Relaxed point defects in GaTeHgSb (Pmn21)

Each is one defect in a periodic cell, named by the atoms that it adds and removes. Nearby atoms may have rearranged, and its site needn't be the most stable one. Unless it was free, the lattice is the bulk crystal's, which may come from another functional.

One Te vacancy (Ga12Hg12Sb12Te11, charge +2), relaxed in r2SCAN+rVV10:
47
Lattice="0 8.984 -6.3259 0 8.984 6.3259 13.185 0 0" pbc="T T T"
Sb 2.19 9.871 -4.986
Sb 11.001 9.872 -4.982
Sb 6.594 9.959 -4.919
Hg 2.661 12.007 -3.42
Hg 10.533 12.011 -3.419
Ga 2.254 7.855 -3.258
Ga 6.588 7.884 -3.292
Ga 10.929 7.856 -3.256
Hg 6.6 11.99 -3.109
Sb -0.001 8 -1.855
Sb 4.423 7.992 -1.773
Sb 8.754 7.994 -1.776
Te 4.401 3.389 -1.391
Te 8.79 3.385 -1.388
Te 0.001 3.456 -1.393
Te 4.393 12.403 -1.318
Te 8.802 12.405 -1.314
Ga 4.421 1.097 -0.105
Ga 8.77 1.092 -0.101
Ga 0 1.165 -0.133
Ga 4.419 10.047 -0.136
Ga 8.764 10.047 -0.138
Hg 4.4 5.959 0.028
Hg 8.76 5.959 0.019
Hg 13.18 6.013 0.036
Ga 0 9.63 0.149
Hg 4.421 15.039 0.051
Hg 8.757 15.044 0.051
Hg 13.177 15.289 0.203
Sb 2.262 9.957 1.415
Sb 6.593 9.954 1.379
Sb 10.922 9.958 1.412
Te 2.208 14.547 1.748
Te 2.181 5.635 1.79
Te 6.585 5.574 1.776
Te 10.986 5.636 1.781
Te 10.968 14.546 1.754
Te 6.59 14.55 1.782
Ga 6.593 7.89 3.014
Ga 2.244 7.91 3.118
Ga 10.943 7.91 3.114
Hg 2.19 11.981 3.227
Hg 6.597 11.963 3.197
Hg 10.998 11.976 3.228
Sb -0.001 8.099 4.517
Sb 4.451 8.038 4.553
Sb 8.736 8.04 4.551

One Te vacancy (Ga12Hg12Sb12Te11, charge -2), loosely relaxed in r2SCAN+rVV10:
47
Lattice="0 8.984 -6.3259 0 8.984 6.3259 13.185 0 0" pbc="T T T"
Sb 6.594 9.919 -4.979
Sb 2.167 10.131 -4.847
Sb 11.017 10.162 -4.818
Ga 2.171 7.908 -3.385
Ga 10.998 7.929 -3.378
Hg 6.595 12.079 -3.325
Ga 6.589 7.905 -3.224
Hg 1.771 11.547 -2.258
Hg 11.465 11.636 -2.209
Sb 13.177 7.942 -1.821
Sb 4.338 8.034 -1.786
Sb 8.832 8.048 -1.784
Te 4.459 12.355 -1.479
Te 8.728 12.371 -1.477
Te 0.001 3.428 -1.412
Te 4.375 3.377 -1.416
Te 8.819 3.375 -1.421
Ga 0.026 10.397 -0.724
Ga 4.329 1.082 -0.066
Ga 8.869 1.089 -0.054
Ga 13.172 1.142 -0.065
Ga 4.382 10.104 -0.08
Ga 8.806 10.119 -0.08
Hg 4.4 14.924 -0.109
Hg 8.786 14.945 -0.119
Hg 4.186 5.997 0.039
Hg 8.98 5.996 0.022
Hg 13.177 15.247 0.143
Hg 13.177 6.046 0.151
Sb 2.046 9.925 1.23
Sb 11.153 9.939 1.214
Sb 6.595 9.937 1.382
Te 6.589 5.666 1.647
Te 2.224 14.525 1.707
Te 10.944 14.544 1.715
Te 6.596 14.627 1.727
Te 2.143 5.435 1.926
Te 11.017 5.446 1.92
Ga 11.002 7.885 2.937
Ga 2.166 7.871 2.951
Ga 6.586 7.9 3.081
Hg 6.594 12.018 3.143
Hg 2.172 11.825 3.167
Hg 11.018 11.839 3.152
Sb 4.339 8.064 4.5
Sb 8.836 8.085 4.498
Sb 13.172 8.11 4.491

One Te vacancy (Ga12Hg12Sb12Te11, charge +1, atomic moments summing to 0.5 μB), relaxed in r2SCAN+rVV10:
47
Lattice="0 8.984 -6.3259 0 8.984 6.3259 13.185 0 0" pbc="T T T"
Sb 2.179 9.856 -4.965
Sb 11.012 9.854 -4.963
Sb 6.593 9.948 -4.91
Hg 2.624 11.992 -3.383
Hg 10.568 11.994 -3.386
Ga 6.589 7.883 -3.26
Ga 2.193 7.836 -3.229
Ga 10.987 7.837 -3.225
Hg 6.59 11.984 -3.096
Sb 4.4 8.018 -1.769
Sb 8.776 8.02 -1.77
Sb 13.183 8.029 -1.766
Te 0.004 3.437 -1.418
Te 4.385 3.38 -1.382
Te 8.812 3.373 -1.381
Te 4.389 12.388 -1.298
Te 8.799 12.386 -1.304
Ga 0.005 10.235 -0.259
Ga 4.409 1.086 -0.091
Ga 8.78 1.081 -0.085
Ga 0.001 1.167 -0.135
Ga 4.379 10.04 -0.068
Ga 8.808 10.042 -0.067
Hg 4.395 5.973 0.019
Hg 8.767 5.968 0.01
Hg 13.175 5.992 0.026
Hg 4.411 15.038 0.066
Hg 8.77 15.032 0.06
Hg 13.175 15.265 0.222
Sb 2.142 9.92 1.342
Sb 11.049 9.922 1.335
Sb 6.594 9.935 1.387
Te 2.177 5.607 1.792
Te 6.585 5.576 1.782
Te 10.988 5.611 1.79
Te 2.208 14.528 1.773
Te 10.966 14.526 1.782
Te 6.592 14.551 1.802
Ga 6.593 7.886 3.048
Ga 2.213 7.912 3.082
Ga 10.971 7.916 3.08
Hg 2.214 11.892 3.192
Hg 6.598 11.928 3.225
Hg 10.984 11.886 3.191
Sb 4.413 8.033 4.548
Sb 13.183 8.078 4.536
Sb 8.771 8.034 4.55

One Te vacancy (Ga12Hg12Sb12Te11, charge -1, atomic moments summing to 0.6 μB), loosely relaxed in r2SCAN+rVV10:
47
Lattice="0 8.984 -6.3259 0 8.984 6.3259 13.185 0 0" pbc="T T T"
Sb 6.594 9.952 -4.93
Sb 2.148 10.075 -4.838
Sb 11.043 10.069 -4.841
Ga 2.188 7.877 -3.337
Ga 6.59 7.879 -3.25
Ga 10.99 7.88 -3.329
Hg 6.592 12.075 -3.203
Hg 1.564 11.558 -2.392
Hg 11.626 11.574 -2.403
Sb 13.182 7.91 -1.798
Sb 4.362 8.009 -1.77
Sb 8.811 8.01 -1.768
Te 4.306 12.341 -1.519
Te 8.879 12.347 -1.518
Te 0.002 3.44 -1.407
Te 4.368 3.388 -1.415
Te 8.823 3.382 -1.418
Ga 0.005 10.281 -0.564
Hg 4.393 14.907 -0.161
Hg 8.782 14.914 -0.158
Ga 0.003 1.154 -0.091
Ga 4.391 10.116 -0.114
Ga 8.797 10.119 -0.115
Ga 4.349 1.118 -0.037
Ga 8.842 1.116 -0.034
Hg 4.249 5.978 0.066
Hg 8.919 5.973 0.062
Hg 13.18 15.27 0.141
Hg 13.183 6.037 0.183
Sb 2.085 9.965 1.232
Sb 11.108 9.97 1.226
Sb 6.595 9.992 1.363
Te 6.586 5.674 1.728
Te 2.23 14.541 1.692
Te 10.945 14.547 1.697
Te 6.59 14.612 1.67
Te 2.153 5.453 1.93
Te 11.021 5.457 1.925
Ga 2.167 7.886 2.947
Ga 11.017 7.89 2.946
Ga 6.589 7.963 3.079
Hg 11.028 11.897 3.147
Hg 2.164 11.891 3.153
Hg 6.593 12.049 3.152
Sb 4.337 8.1 4.508
Sb 8.844 8.101 4.507
Sb 13.184 8.134 4.483

One Te vacancy (Ga12Hg12Sb12Te11, charge -3, atomic moments summing to 0.5 μB), loosely relaxed in r2SCAN+rVV10:
47
Lattice="0 8.984 -6.3259 0 8.984 6.3259 13.185 0 0" pbc="T T T"
Sb 6.604 9.94 -4.986
Sb 2.115 10.142 -4.827
Sb 11.044 10.286 -4.711
Ga 2.115 7.894 -3.406
Ga 11.011 7.992 -3.377
Ga 6.584 7.897 -3.27
Hg 6.614 12.044 -3.215
Hg 1.548 11.619 -2.234
Sb 13.164 7.877 -1.787
Sb 4.321 7.98 -1.837
Sb 8.823 8.008 -1.806
Te 8.926 12.327 -1.574
Te 4.353 12.322 -1.539
Te 8.812 3.339 -1.428
Te 13.172 3.345 -1.448
Te 4.358 3.363 -1.415
Hg 11.907 12.46 -1.42
Ga 0.059 10.21 -0.506
Hg 13.11 14.758 -0.365
Ga 4.393 10.075 -0.161
Ga 8.823 10.109 -0.152
Hg 8.791 14.844 -0.136
Hg 4.367 14.881 -0.119
Ga 4.299 1.064 -0.036
Ga 8.939 1.059 -0.006
Ga 13.114 1.064 -0.043
Hg 4.235 5.989 0.048
Hg 8.954 5.96 0.008
Hg 13.153 5.883 0.092
Sb 11.101 9.938 1.246
Sb 2.129 9.944 1.251
Sb 6.604 9.963 1.333
Te 2.095 14.56 1.592
Te 6.596 5.669 1.698
Te 6.575 14.599 1.691
Te 10.982 14.645 1.698
Te 2.147 5.46 1.898
Te 10.99 5.459 1.901
Ga 2.154 7.885 2.951
Ga 11.002 7.888 2.953
Ga 6.599 7.947 3.078
Hg 2.181 11.977 3.081
Hg 6.574 12.012 3.139
Hg 10.986 11.992 3.052
Sb 4.336 8.059 4.501
Sb 8.837 8.057 4.534
Sb 13.171 8.089 4.485

One Sb vacancy (Ga12Hg12Sb11Te12, charge +3), relaxed in r2SCAN+rVV10:
47
Lattice="0 8.984 -6.3259 0 8.984 6.3259 13.185 0 0" pbc="T T T"
Sb 6.594 9.882 -4.953
Sb 2.279 9.926 -4.94
Sb 10.903 9.925 -4.939
Hg 6.597 11.979 -3.269
Ga 2.212 7.904 -3.237
Ga 6.591 7.885 -3.231
Ga 10.966 7.9 -3.237
Hg 2.303 11.93 -3.084
Hg 10.871 11.917 -3.073
Sb 8.784 8.049 -1.758
Sb 13.182 8.028 -1.815
Sb 4.395 8.055 -1.762
Te 0.002 3.427 -1.46
Te -0.001 12.364 -1.473
Te 4.477 3.444 -1.358
Te 8.726 3.453 -1.356
Te 4.479 12.377 -1.415
Te 8.701 12.384 -1.406
Ga 0.002 10.071 -0.164
Ga 4.44 1.15 -0.131
Ga 8.743 1.156 -0.134
Ga 4.421 10.099 -0.101
Ga 8.755 10.098 -0.104
Hg 4.503 14.919 -0.083
Hg 8.682 14.941 -0.088
Hg 4.419 6.023 0.026
Hg 8.785 6.027 0.045
Hg 13.18 6.034 -0.008
Ga 13.183 1.556 0.299
Hg 0.002 14.167 0.709
Sb 11.003 10.049 1.345
Sb 2.179 10.048 1.355
Sb 6.59 9.952 1.396
Te 2.157 5.539 1.763
Te 11.038 5.539 1.784
Te 6.593 5.606 1.776
Te 2.431 14.575 1.833
Te 6.595 14.591 1.776
Te 10.754 14.575 1.826
Ga 2.656 7.865 2.69
Ga 10.515 7.874 2.681
Ga 6.581 7.908 3.039
Hg 6.606 12.009 3.131
Hg 2.331 11.955 3.282
Hg 10.864 11.954 3.274
Sb 4.434 8.052 4.574
Sb 8.734 8.064 4.562

One Sb vacancy (Ga12Hg12Sb11Te12, charge -3), loosely relaxed in r2SCAN+rVV10:
47
Lattice="0 8.984 -6.3259 0 8.984 6.3259 13.185 0 0" pbc="T T T"
Sb 1.971 9.891 -5.109
Sb 11.218 9.877 -5.107
Sb 6.598 10.035 -4.828
Ga 2.143 7.908 -3.336
Ga 11.04 7.898 -3.328
Hg 2.024 11.994 -3.338
Hg 11.188 11.993 -3.349
Ga 6.59 7.924 -3.204
Hg 6.605 11.977 -2.885
Sb 4.328 7.983 -1.764
Sb 8.85 7.974 -1.763
Sb 0.001 7.994 -1.729
Te 4.314 3.329 -1.394
Te 8.868 3.329 -1.387
Te 13.182 3.424 -1.35
Te 4.234 12.287 -1.357
Te 8.974 12.282 -1.356
Te 0.007 12.355 -1.301
Hg 13.172 15.535 -1.28
Ga 4.364 1.059 0.031
Ga 8.827 1.052 0.028
Hg 4.32 5.901 0.032
Hg 8.84 5.902 0.048
Ga 4.296 9.997 0.005
Ga 8.892 9.992 0
Ga 13.181 10.02 -0.019
Hg 0.009 5.976 0.128
Hg 4.357 14.915 0.102
Hg 8.828 14.902 0.105
Sb 6.596 9.932 1.399
Te 1.926 14.694 1.539
Te 11.255 14.684 1.547
Sb 2.126 9.841 1.601
Sb 11.056 9.833 1.606
Te 6.579 5.569 1.804
Te 6.589 14.562 1.844
Te 2.204 5.76 1.941
Te 10.983 5.752 1.927
Hg 2.07 12.203 3.006
Hg 11.101 12.195 3.012
Ga 6.589 7.884 3.087
Hg 6.594 11.932 3.286
Ga 1.924 8.006 3.697
Ga 11.247 7.988 3.688
Sb 4.444 8.017 4.646
Sb 8.733 8.007 4.648
Ga -0.001 9.645 5.342

One Sb vacancy (Ga12Hg12Sb11Te12, charge +1), loosely relaxed in r2SCAN+rVV10:
47
Lattice="0 8.984 -6.3259 0 8.984 6.3259 13.185 0 0" pbc="T T T"
Sb 6.583 9.872 -4.919
Sb 10.926 9.867 -4.872
Sb 2.28 9.926 -4.811
Ga 10.988 7.741 -3.249
Ga 2.172 7.758 -3.249
Ga 6.585 7.83 -3.209
Hg 6.592 11.907 -3.14
Hg 11.066 11.828 -2.944
Hg 2.115 11.905 -2.905
Sb 13.172 7.985 -1.767
Sb 4.359 7.922 -1.748
Sb 8.806 7.916 -1.739
Te 4.387 3.343 -1.398
Te 8.769 3.34 -1.39
Te -0.001 3.354 -1.401
Te 4.437 12.295 -1.335
Te 8.757 12.278 -1.349
Te 13.163 12.41 -1.207
Ga 4.391 1.055 -0.103
Ga 8.772 1.051 -0.103
Ga 4.379 9.97 -0.072
Ga 8.792 9.966 -0.06
Ga 13.18 10.011 -0.094
Hg 4.421 5.872 0.044
Hg 0.003 5.978 0.043
Hg 8.758 5.862 0.057
Hg 4.278 14.791 0.227
Hg 8.911 14.779 0.202
Ga 0.018 1.358 0.256
Sb 6.581 9.844 1.425
Sb 2.17 10 1.449
Sb 11.014 10 1.466
Te 1.845 14.634 1.565
Te 11.326 14.611 1.572
Te 6.577 5.527 1.845
Te 6.597 14.524 1.796
Te 2.157 5.536 1.857
Te 11.032 5.511 1.858
Ga 10.512 7.829 2.814
Ga 2.519 7.856 2.914
Ga 6.565 7.832 3.134
Hg 2.24 12.242 3.056
Hg 10.918 12.245 3.082
Hg 6.582 11.938 3.155
Sb 4.429 7.872 4.705
Sb 8.716 7.871 4.698
Hg 0.399 8.195 4.761

One Sb vacancy (Ga12Hg12Sb11Te12, charge -1), loosely relaxed in r2SCAN+rVV10:
47
Lattice="0 8.984 -6.3259 0 8.984 6.3259 13.185 0 0" pbc="T T T"
Sb 2.227 9.858 -4.9
Sb 6.581 9.929 -4.874
Sb 10.921 9.884 -4.861
Ga 2.15 7.739 -3.263
Ga 11.012 7.742 -3.253
Ga 6.587 7.827 -3.227
Hg 2.078 11.943 -3.087
Hg 11.114 11.979 -3.068
Hg 6.602 11.932 -3.045
Sb 4.358 7.927 -1.772
Sb 8.812 7.917 -1.757
Sb 13.176 7.952 -1.722
Te 4.354 3.32 -1.416
Te 8.823 3.341 -1.398
Te 13.169 3.347 -1.42
Te 4.363 12.298 -1.367
Te 8.824 12.301 -1.35
Te 0.016 12.367 -1.228
Ga 4.416 1.038 -0.097
Ga 8.75 1.055 -0.083
Ga 4.359 9.99 -0.088
Ga 8.826 9.985 -0.082
Hg 4.39 5.885 0.039
Ga 0.01 10.005 -0.044
Ga 13.15 1.265 0.123
Hg 0.012 5.945 0.136
Hg 8.84 5.902 0.092
Hg 4.293 14.854 0.184
Hg 8.858 14.867 0.181
Sb 6.594 9.858 1.376
Sb 2.215 9.836 1.47
Sb 10.984 9.856 1.468
Te 1.873 14.605 1.558
Te 11.283 14.62 1.552
Te 6.597 5.52 1.799
Te 6.58 14.497 1.819
Te 2.231 5.601 1.884
Te 11.009 5.656 1.94
Hg 2.208 12.123 2.981
Hg 10.939 12.142 2.978
Ga 6.6 7.832 3.067
Hg 6.594 11.878 3.21
Ga 2.313 7.882 3.318
Ga 10.906 7.962 3.371
Hg 0.043 8.152 4.431
Sb 4.526 7.903 4.663
Sb 8.668 7.925 4.671

One Sb vacancy (Ga12Hg12Sb11Te12, charge +2, atomic moments summing to 0.5 μB), relaxed in r2SCAN+rVV10:
47
Lattice="0 8.984 -6.3259 0 8.984 6.3259 13.185 0 0" pbc="T T T"
Sb 2.15 9.942 -4.997
Sb 11.027 9.945 -4.985
Sb 6.592 9.926 -4.928
Ga 2.218 7.968 -3.259
Ga 10.958 7.964 -3.258
Ga 6.59 7.92 -3.218
Hg 6.588 12.018 -3.219
Hg 2.261 11.93 -3.146
Hg 10.917 11.927 -3.126
Sb 13.181 8.023 -1.819
Sb 4.385 8.058 -1.747
Sb 8.791 8.053 -1.744
Te 0.008 3.379 -1.362
Te 8.758 3.418 -1.351
Te 0.002 12.355 -1.444
Te 4.426 12.375 -1.415
Te 8.747 12.376 -1.408
Te 4.445 3.415 -1.35
Ga 13.175 0.958 -0.261
Ga 0.001 10.048 -0.146
Ga 4.411 10.102 -0.084
Ga 8.764 10.1 -0.084
Hg 4.502 14.913 -0.083
Hg 8.684 14.924 -0.092
Ga 4.393 1.14 -0.048
Ga 8.79 1.145 -0.045
Hg 4.405 5.992 0.015
Hg 8.792 5.99 0.022
Hg 13.18 6.008 -0.031
Hg -0.001 14.183 0.71
Sb 6.589 9.992 1.413
Sb 2.174 10.073 1.383
Sb 11.009 10.074 1.377
Te 2.148 5.578 1.784
Te 6.593 5.634 1.783
Te 11.038 5.578 1.798
Te 2.426 14.61 1.841
Te 6.594 14.611 1.799
Te 10.755 14.608 1.837
Ga 2.651 7.9 2.733
Ga 10.538 7.908 2.734
Ga 6.592 7.937 3.05
Hg 6.603 12.038 3.176
Hg 2.241 12.016 3.296
Hg 10.965 12.013 3.292
Sb 4.451 8.074 4.599
Sb 8.733 8.085 4.594

One Sb vacancy (Ga12Hg12Sb11Te12, charge -2, atomic moments summing to 0.6 μB), loosely relaxed in r2SCAN+rVV10:
47
Lattice="0 8.984 -6.3259 0 8.984 6.3259 13.185 0 0" pbc="T T T"
Sb 2.18 9.918 -4.863
Sb 6.588 9.922 -4.905
Sb 10.982 9.931 -4.843
Ga 2.156 7.783 -3.262
Ga 11.016 7.787 -3.257
Ga 6.589 7.854 -3.219
Hg 6.597 11.933 -3.076
Hg 2.092 11.941 -3.019
Hg 11.107 11.967 -3.016
Sb 8.814 7.943 -1.753
Sb 4.36 7.95 -1.761
Sb 13.18 7.98 -1.714
Te 4.354 3.304 -1.421
Te 8.828 3.319 -1.414
Te 13.174 3.346 -1.383
Te 4.397 12.317 -1.33
Te 8.794 12.321 -1.33
Te 0.01 12.418 -1.19
Ga 4.366 1.031 -0.062
Ga 8.807 1.043 -0.059
Ga 4.355 10.003 -0.06
Ga 8.828 10.003 -0.063
Ga 13.16 1.061 -0.04
Hg 4.394 5.874 0.01
Hg 8.813 5.884 0.043
Ga 0.007 10.036 -0.042
Hg 0.006 5.927 0.095
Hg 4.302 14.905 0.182
Hg 8.868 14.906 0.182
Sb 6.595 9.839 1.393
Sb 2.203 9.829 1.484
Sb 10.989 9.854 1.476
Te 1.89 14.623 1.583
Te 11.286 14.635 1.575
Te 2.239 5.542 1.824
Te 6.592 5.544 1.802
Te 6.587 14.52 1.83
Te 10.975 5.585 1.859
Hg 2.157 12.118 3.009
Hg 11.007 12.14 3.001
Ga 6.595 7.835 3.13
Hg 6.593 11.876 3.203
Ga 2.22 7.795 3.272
Ga 10.976 7.859 3.296
Hg 0.024 8.171 4.468
Sb 4.45 7.928 4.634
Sb 8.735 7.938 4.641

One Sb vacancy (Ga12Hg12Sb11Te12, charge -4, atomic moments summing to 0.6 μB), loosely relaxed in r2SCAN+rVV10:
47
Lattice="0 8.984 -6.3259 0 8.984 6.3259 13.185 0 0" pbc="T T T"
Sb 1.992 9.901 -5.058
Sb 11.198 9.9 -5.058
Sb 6.595 9.974 -4.9
Ga 2.157 7.916 -3.301
Ga 11.023 7.919 -3.299
Hg 2.078 11.987 -3.276
Hg 11.135 11.994 -3.284
Ga 6.59 7.917 -3.211
Hg 6.603 12.003 -3.057
Sb 4.349 7.999 -1.748
Sb 8.83 8.001 -1.746
Sb 13.183 8.002 -1.721
Te 4.333 3.337 -1.373
Te 8.848 3.335 -1.373
Te 4.314 12.337 -1.386
Te 8.893 12.331 -1.388
Te 13.182 3.316 -1.338
Te 0.009 12.385 -1.318
Hg 13.172 15.531 -0.864
Ga -0.001 10.066 -0.051
Ga 4.332 1.018 -0.012
Ga 8.855 1.018 -0.011
Hg 0.003 5.883 0.021
Ga 4.314 10.054 -0.025
Ga 8.873 10.052 -0.021
Hg 4.303 5.927 0.063
Hg 8.866 5.926 0.061
Hg 4.334 15.013 0.06
Hg 8.844 15 0.061
Sb 6.594 9.912 1.406
Sb 2.143 9.841 1.53
Sb 11.045 9.837 1.534
Te 1.995 14.655 1.642
Te 11.182 14.653 1.649
Te 6.588 5.63 1.802
Te 6.587 14.587 1.794
Te 2.151 5.719 1.906
Te 11.027 5.721 1.896
Hg 2.09 12.121 3.055
Hg 11.085 12.119 3.055
Ga 6.593 7.913 3.207
Hg 6.589 11.946 3.25
Ga 1.636 7.98 3.607
Ga 11.54 7.97 3.606
Sb 4.275 8.04 4.529
Sb 8.905 8.034 4.536
Ga 0.004 9.487 5.466

One Hg vacancy (Ga12Hg11Sb12Te12, charge -2), relaxed in r2SCAN+rVV10:
47
Lattice="0 8.984 -6.3259 0 8.984 6.3259 13.185 0 0" pbc="T T T"
Sb 2.15 9.957 -4.921
Sb 6.591 9.962 -4.945
Sb 11.035 9.958 -4.923
Ga 2.161 7.845 -3.293
Ga 11.016 7.846 -3.294
Ga 6.59 7.901 -3.263
Hg 2.059 11.979 -3.095
Hg 6.593 11.982 -3.113
Hg 11.14 11.986 -3.105
Sb 4.368 8.003 -1.794
Sb 8.81 8.007 -1.794
Sb 13.18 8.037 -1.749
Te 0.003 3.324 -1.404
Te 4.372 3.378 -1.418
Te 8.806 3.378 -1.416
Te 4.367 12.353 -1.385
Te 8.825 12.355 -1.394
Te 0.003 12.514 -1.251
Ga 0 0.951 -0.205
Ga 4.357 1.079 -0.088
Ga 8.825 1.077 -0.087
Ga 4.356 10.049 -0.086
Ga 8.83 10.055 -0.087
Ga 13.182 10.131 -0.122
Hg 13.182 5.935 -0.002
Hg 4.375 5.966 0.016
Hg 8.799 5.97 0.015
Hg 4.259 14.97 0.109
Hg 8.914 14.957 0.109
Sb 6.595 9.917 1.378
Sb 2.169 9.973 1.425
Sb 11.014 9.979 1.43
Te 1.903 14.655 1.598
Te 11.27 14.653 1.602
Te 6.587 14.596 1.729
Te 2.191 5.626 1.789
Te 6.588 5.613 1.788
Te 10.983 5.634 1.789
Hg 2.189 12.194 3.044
Ga 2.049 7.941 3.137
Ga 6.592 7.911 3.129
Ga 11.128 7.946 3.139
Hg 10.995 12.196 3.058
Hg 6.588 11.988 3.157
Sb 4.344 8.004 4.563
Sb 8.836 7.999 4.567
Sb 13.181 7.657 4.784

One Hg vacancy (Ga12Hg11Sb12Te12, charge -1, atomic moments summing to 0.5 μB), relaxed in r2SCAN+rVV10:
47
Lattice="0 8.984 -6.3259 0 8.984 6.3259 13.185 0 0" pbc="T T T"
Sb 6.594 9.978 -4.952
Sb 2.189 9.974 -4.894
Sb 10.998 9.976 -4.894
Ga 2.17 7.842 -3.298
Ga 11.016 7.845 -3.298
Ga 6.597 7.916 -3.268
Hg 2.065 11.98 -3.053
Hg 6.582 11.974 -3.099
Hg 11.117 11.98 -3.051
Sb 0 8.025 -1.762
Sb 4.372 7.994 -1.8
Sb 8.814 7.995 -1.796
Te 8.82 3.39 -1.451
Te 0 3.345 -1.43
Te 4.367 3.386 -1.445
Te 4.369 12.335 -1.352
Te 8.807 12.337 -1.362
Te -0.001 12.489 -1.22
Ga 0.001 1.057 -0.086
Ga 4.365 1.103 -0.098
Ga 8.822 1.108 -0.101
Ga 4.364 10.02 -0.074
Ga 8.825 10.025 -0.075
Ga 0.006 10.093 -0.117
Hg 13.176 5.942 0.004
Hg 4.396 5.952 -0.001
Hg 8.771 5.955 0.005
Hg 4.287 14.927 0.136
Hg 8.889 14.923 0.124
Sb 6.594 9.91 1.386
Sb 2.163 9.96 1.449
Sb 11.027 9.962 1.443
Te 1.883 14.684 1.546
Te 11.29 14.687 1.542
Te 2.201 5.584 1.775
Te 6.581 5.596 1.793
Te 10.97 5.589 1.778
Te 6.591 14.594 1.754
Hg 2.183 12.218 3.016
Hg 11.002 12.217 3.013
Ga 2.2 7.866 3.119
Ga 6.589 7.898 3.107
Ga 10.981 7.874 3.115
Hg 6.59 11.986 3.151
Sb 13.181 7.932 4.623
Sb 4.396 7.982 4.612
Sb 8.781 7.986 4.607

One Ga vacancy (Ga11Hg12Sb12Te12, charge -3), loosely relaxed in r2SCAN+rVV10:
47
Lattice="0 8.984 -6.3259 0 8.984 6.3259 13.185 0 0" pbc="T T T"
Sb 1.842 9.916 -5.107
Sb 11.345 9.918 -5.107
Sb 6.593 9.932 -4.956
Ga 2.178 8.015 -3.305
Ga 11.004 8.017 -3.308
Ga 6.589 7.92 -3.228
Hg 2.209 11.816 -3.207
Hg 10.984 11.82 -3.208
Hg 6.596 11.982 -3.158
Sb 4.364 8.013 -1.763
Sb 8.816 8.016 -1.766
Sb 13.182 8.04 -1.751
Te 4.363 3.345 -1.37
Te 8.822 3.345 -1.364
Te 0.004 12.378 -1.388
Te 4.372 12.363 -1.398
Te 8.819 12.365 -1.4
Te 0.002 3.215 -1.263
Hg -0.001 5.811 -0.206
Hg 13.18 15.053 -0.156
Ga 0.002 10.09 -0.079
Ga 4.383 10.067 -0.086
Ga 8.807 10.069 -0.087
Ga 4.251 1.061 0.045
Ga 8.934 1.056 0.046
Hg 4.306 5.948 0.032
Hg 8.864 5.955 0.033
Hg 4.337 15.002 0.027
Hg 8.852 15.002 0.027
Sb 2.2 9.961 1.422
Sb 6.595 9.953 1.406
Sb 10.99 9.962 1.422
Te 2.124 5.582 1.781
Te 6.586 5.634 1.759
Te 11.055 5.58 1.775
Te 2.142 14.622 1.786
Te 6.593 14.598 1.767
Te 11.041 14.618 1.791
Ga 2.071 7.88 3.092
Ga 6.593 7.909 3.126
Ga 11.119 7.877 3.088
Hg 2.066 12.047 3.2
Hg 6.595 11.988 3.237
Hg 11.113 12.039 3.21
Sb 4.341 8.066 4.548
Sb 8.845 8.065 4.546
Sb -0.001 8.343 4.68

One Ga vacancy (Ga11Hg12Sb12Te12, charge -2, atomic moments summing to 0.6 μB), loosely relaxed in r2SCAN+rVV10:
47
Lattice="0 8.984 -6.3259 0 8.984 6.3259 13.185 0 0" pbc="T T T"
Sb 1.901 9.869 -5.169
Sb 11.293 9.869 -5.163
Sb 6.593 9.935 -4.92
Ga 2.164 7.972 -3.333
Ga 11.002 7.978 -3.33
Hg 2.188 11.86 -3.299
Hg 11.007 11.862 -3.298
Ga 6.587 7.901 -3.22
Hg 6.6 11.997 -3.142
Sb 4.345 8.012 -1.777
Sb 8.826 8.007 -1.771
Sb 13.178 8.041 -1.774
Te 4.38 3.356 -1.358
Te 8.816 3.355 -1.351
Te 0.006 12.345 -1.432
Te 4.334 12.349 -1.439
Te 8.859 12.349 -1.435
Te 0.004 3.223 -1.213
Hg 13.183 5.829 -0.204
Ga 0.003 10.073 -0.078
Ga 4.371 10.065 -0.094
Ga 8.814 10.064 -0.094
Hg 13.179 14.976 -0.148
Ga 4.308 1.071 0.033
Ga 8.883 1.07 0.042
Hg 4.307 5.956 0.039
Hg 8.859 5.956 0.048
Hg 4.344 14.963 0.021
Hg 8.843 14.964 0.019
Sb 2.192 9.994 1.437
Sb 6.594 9.965 1.39
Sb 10.998 9.991 1.435
Te 6.584 5.628 1.759
Te 2.104 5.655 1.814
Te 11.073 5.655 1.814
Te 2.143 14.586 1.776
Te 6.592 14.585 1.764
Te 11.039 14.588 1.783
Ga 6.592 7.913 3.093
Ga 2.134 7.953 3.145
Ga 11.053 7.953 3.15
Hg 6.602 11.992 3.231
Hg 2.077 12.048 3.254
Hg 11.108 12.043 3.25
Sb 4.388 8.059 4.578
Sb 8.797 8.063 4.579
Sb 0.006 8.314 4.774

One interstitial Te atom (Ga12Hg12Sb12Te13, charge -2), relaxed in r2SCAN+rVV10:
49
Lattice="0 8.984 -6.3259 0 8.984 6.3259 13.185 0 0" pbc="T T T"
Sb 6.615 9.042 -5.552
Sb 2.161 9.932 -4.88
Sb 11.152 9.962 -4.91
Te 7.77 10.898 -3.596
Ga 6.606 7.73 -3.265
Ga 2.211 7.897 -3.212
Ga 11.015 7.901 -3.246
Hg 11.113 11.945 -2.996
Hg 2.217 11.892 -2.936
Sb 4.443 8.097 -1.779
Sb 8.793 8.143 -1.805
Sb 0.009 8.016 -1.736
Te 4.354 3.509 -1.49
Te 0.058 3.335 -1.448
Te 8.769 3.419 -1.295
Te 0.058 12.39 -1.207
Te 4.518 12.418 -1.246
Te 8.889 12.465 -1.239
Ga 0.068 1.023 -0.163
Ga 8.925 1.154 0.022
Hg 0.134 5.924 0
Ga 0.036 10.042 -0.04
Ga 4.492 10.113 -0.047
Ga 8.869 10.141 -0.04
Hg 4.407 15.055 -0.042
Hg 4.664 6.122 0.096
Hg 8.883 6.167 0.073
Hg -0.001 15.054 0.14
Hg 8.711 15.119 0.11
Ga 4.447 1.484 0.203
Sb 2.255 9.826 1.369
Sb 6.681 9.855 1.43
Sb 11.044 9.886 1.451
Te 2.324 5.486 1.717
Te 11.121 5.476 1.743
Te 6.561 14.369 1.798
Te 2.24 14.6 1.809
Te 10.97 14.569 1.835
Te 6.76 5.649 1.907
Hg 5.111 3.145 2.115
Ga 2.312 7.757 3.024
Ga 11.067 7.756 3.022
Hg 2.235 11.933 3.061
Ga 6.617 7.912 3.202
Hg 6.619 11.832 3.267
Hg 10.918 11.925 3.264
Sb 0.086 7.953 4.505
Sb 8.948 8.079 4.535
Sb 4.359 8.222 4.606
